Relaxed surfaces of CaPb5 (P4/mmm)

Miller indices refer to the conventional cell with roughly a = 4.9 Å, c = 14.9 Å. A slab's termination, or an adsorbate's site, needn't be the most stable one. Unless it was free, the lattice is the bulk crystal's, which may come from another functional.

A (001) slab (2 Ca and 10 Pb atoms), relaxed in r2SCAN with the first 4 atoms held:
12
Lattice="4.9196 0 0 0 4.9196 0 0 0 27.4857" pbc="T T F"
Pb 2.46 0 12.465
Pb 0 2.46 12.465
Ca 0 0 14.821
Pb 2.46 2.46 14.979
Pb 2.46 0 7.486
Pb 0 2.46 7.486
Pb 2.46 2.46 9.721
Ca 0 0 10.125
Pb 2.46 0 17.532
Pb 0 2.46 17.532
Pb 2.46 2.46 19.84
Pb 0 0 19.882

A (001) slab (4 Ca and 20 Pb atoms), relaxed in r2SCAN:
24
Lattice="4.9196 0 0 0 9.8392 0 0 0 30.0423" pbc="T T F"
Pb 2.46 7.545 7.83
Pb 0 9.74 7.946
Pb 2.46 5.062 9.992
Pb 0 2.471 10.053
Pb 2.46 0.07 10.161
Pb 0 7.29 10.152
Pb 2.46 2.438 12.501
Pb 2.46 7.288 12.536
Ca 0 4.801 12.637
Ca 0 9.817 12.626
Pb 0 7.336 14.922
Pb 2.46 0.091 14.988
Pb 0 2.417 15.121
Pb 2.46 5.01 15.054
Ca 0 4.898 17.416
Ca 0 9.721 17.405
Pb 2.46 2.368 17.507
Pb 2.46 7.358 17.542
Pb 0 2.371 19.89
Pb 2.46 4.989 19.882
Pb 0 7.39 19.989
Pb 2.46 0.142 20.05
Pb 0 4.821 22.097
Pb 2.46 2.626 22.213

A (113) slab (8 Ca and 40 Pb atoms), relaxed in r2SCAN:
48
Lattice="6.9574 0 0 3.4787 18.2916 0 0 0 23.7588" pbc="T T F"
Pb 6.96 2.12 7.607
Pb 1.772 5.236 7.61
Pb 5.212 5.23 7.599
Pb 3.489 8.177 7.625
Pb 5.322 11.221 7.561
Pb 8.666 11.217 7.573
Pb 3.521 14.027 7.61
Pb 6.97 14.317 7.601
Ca 3.486 2.268 7.701
Ca 6.966 8.139 7.661
Pb 5.211 17.474 7.683
Pb 8.717 17.468 7.69
Pb 3.498 0.073 10.323
Pb 1.665 3.222 10.322
Pb 5.304 3.219 10.317
Pb 6.976 12.305 10.32
Pb 5.215 15.468 10.268
Pb 8.703 15.454 10.276
Pb 6.978 6.171 10.381
Pb 1.852 9.283 10.354
Pb 5.112 9.292 10.353
Pb 3.5 12.253 10.377
Ca 6.971 0.264 10.622
Ca 3.497 6.134 10.557
Ca 6.944 4.134 13.136
Ca 6.939 16.556 13.201
Pb 1.653 1.18 13.441
Pb 5.292 1.176 13.436
Pb 3.46 4.326 13.436
Pb 3.46 10.385 13.439
Pb 6.936 10.437 13.382
Pb 5.324 13.398 13.406
Pb 8.584 13.407 13.404
Pb 3.458 16.519 13.378
Pb 1.733 7.236 13.482
Pb 5.221 7.222 13.491
Ca 3.471 2.131 16.058
Pb 1.719 5.222 16.069
Pb 5.225 5.216 16.076
Pb 6.915 8.663 16.149
Pb 6.947 14.513 16.134
Ca 3.47 14.551 16.098
Pb 8.664 17.454 16.149
Pb 6.955 2.278 16.152
Pb 3.466 8.373 16.158
Pb 5.114 11.469 16.197
Pb 8.728 11.473 16.186
Pb 5.224 17.46 16.16

A (100) slab (6 Ca and 30 Pb atoms), relaxed in r2SCAN with the first 12 atoms held:
36
Lattice="4.9196 0 0 0 15.0223 0 0 0 27.3191" pbc="T T F"
Pb 0 0 12.43
Pb 2.46 2.557 12.43
Ca 0 5.155 12.43
Pb 2.46 7.511 12.43
Ca 0 9.868 12.43
Pb 2.46 12.466 12.43
Pb 2.46 0 14.889
Pb 0 2.557 14.889
Pb 2.46 4.996 14.889
Pb 0 7.511 14.889
Pb 2.46 10.026 14.889
Pb 0 12.466 14.889
Pb 0 0 7.402
Pb 2.46 2.544 7.567
Ca 0 5.157 7.632
Pb 2.46 7.511 7.638
Ca 0 9.865 7.632
Pb 2.46 12.478 7.567
Pb 2.46 0 9.698
Pb 0 2.472 9.828
Pb 0 12.551 9.828
Pb 2.46 4.949 9.947
Pb 0 7.511 9.938
Pb 2.46 10.073 9.947
Ca 0 5.162 17.283
Ca 0 9.86 17.283
Pb 0 0 17.487
Pb 2.46 2.623 17.574
Pb 2.46 12.4 17.574
Pb 2.46 7.511 17.736
Pb 2.46 0 19.759
Pb 0 2.648 19.82
Pb 0 12.374 19.82
Pb 2.46 5.028 19.916
Pb 2.46 9.994 19.916
Pb 0 7.511 20.002

A (112) slab (16 Ca and 80 Pb atoms), relaxed in r2SCAN:
96
Lattice="6.9574 0 0 0 33.1105 0 0 0 27.6464" pbc="T T F"
Pb 1.591 5.993 7.705
Pb 5.367 5.993 7.705
Pb 0 3.216 8.063
Pb 0 19.575 8.087
Ca 3.479 3.151 8.212
Ca 3.479 19.601 8.293
Pb 1.636 16.761 8.616
Pb 5.321 16.761 8.616
Pb 1.805 0.135 8.722
Pb 5.152 0.135 8.722
Pb 3.479 13.585 9.136
Pb 0 13.712 9.107
Pb 0 30.105 9.103
Pb 3.479 30.322 9.099
Pb 1.805 10.673 9.588
Pb 5.152 10.673 9.588
Pb 1.795 27.228 9.59
Pb 5.162 27.228 9.59
Pb 0 24.254 10.041
Ca 3.479 7.581 10.12
Pb 0 7.711 10.072
Ca 3.479 24.117 10.188
Pb 1.625 21.264 10.506
Pb 5.332 21.264 10.506
Pb 1.727 4.625 10.718
Pb 5.23 4.625 10.718
Pb 3.479 1.581 11.2
Pb 3.479 18.114 11.162
Ca 0 1.724 11.336
Ca 0 18.278 11.372
Pb 1.773 15.189 11.603
Pb 5.184 15.189 11.603
Pb 1.706 31.698 11.652
Pb 5.252 31.698 11.652
Pb 0 12.061 12.078
Pb 3.479 28.602 12.145
Pb 3.479 12.013 12.197
Pb 0 28.604 12.155
Pb 1.627 25.629 12.675
Pb 5.331 25.629 12.675
Pb 1.707 9.099 12.799
Pb 5.251 9.099 12.799
Ca 0 6.019 13.329
Pb 3.479 6.218 13.264
Ca 0 22.588 13.258
Pb 3.479 22.694 13.261
Pb 1.811 19.783 13.696
Pb 5.146 19.783 13.696
Pb 1.667 3.093 13.95
Pb 5.29 3.093 13.95
Ca 3.479 16.858 14.318
Pb 0 0.183 14.385
Ca 3.479 0.289 14.388
Pb 0 16.659 14.383
Pb 1.772 13.778 14.848
Pb 5.185 13.778 14.848
Pb 1.852 30.359 14.971
Pb 5.106 30.359 14.971
Pb 0 10.864 15.45
Pb 0 27.386 15.501
Pb 3.479 27.384 15.491
Pb 3.479 10.816 15.568
Pb 1.705 7.688 16.043
Pb 5.252 7.688 16.043
Pb 1.773 24.29 15.995
Pb 5.184 24.29 15.995
Ca 3.479 4.599 16.274
Ca 3.479 21.153 16.31
Pb 0 21.295 16.446
Pb 0 4.763 16.484
Pb 1.751 18.252 16.928
Pb 5.206 18.252 16.928
Pb 1.853 1.612 17.141
Pb 5.104 1.612 17.141
Ca 0 15.295 17.526
Ca 0 31.871 17.459
Pb 3.479 15.166 17.574
Pb 3.479 31.733 17.605
Pb 1.673 12.204 18.059
Pb 5.284 12.204 18.059
Pb 1.683 28.759 18.056
Pb 5.274 28.759 18.056
Pb 3.479 9.165 18.539
Pb 0 9.291 18.51
Pb 0 25.665 18.548
Pb 3.479 25.882 18.543
Pb 1.673 22.741 18.925
Pb 5.284 22.741 18.925
Pb 1.842 6.116 19.03
Pb 5.115 6.116 19.03
Ca 0 3.276 19.354
Ca 0 19.726 19.434
Pb 3.479 3.302 19.56
Pb 3.479 19.661 19.584
Pb 1.888 16.884 19.942
Pb 5.069 16.884 19.942
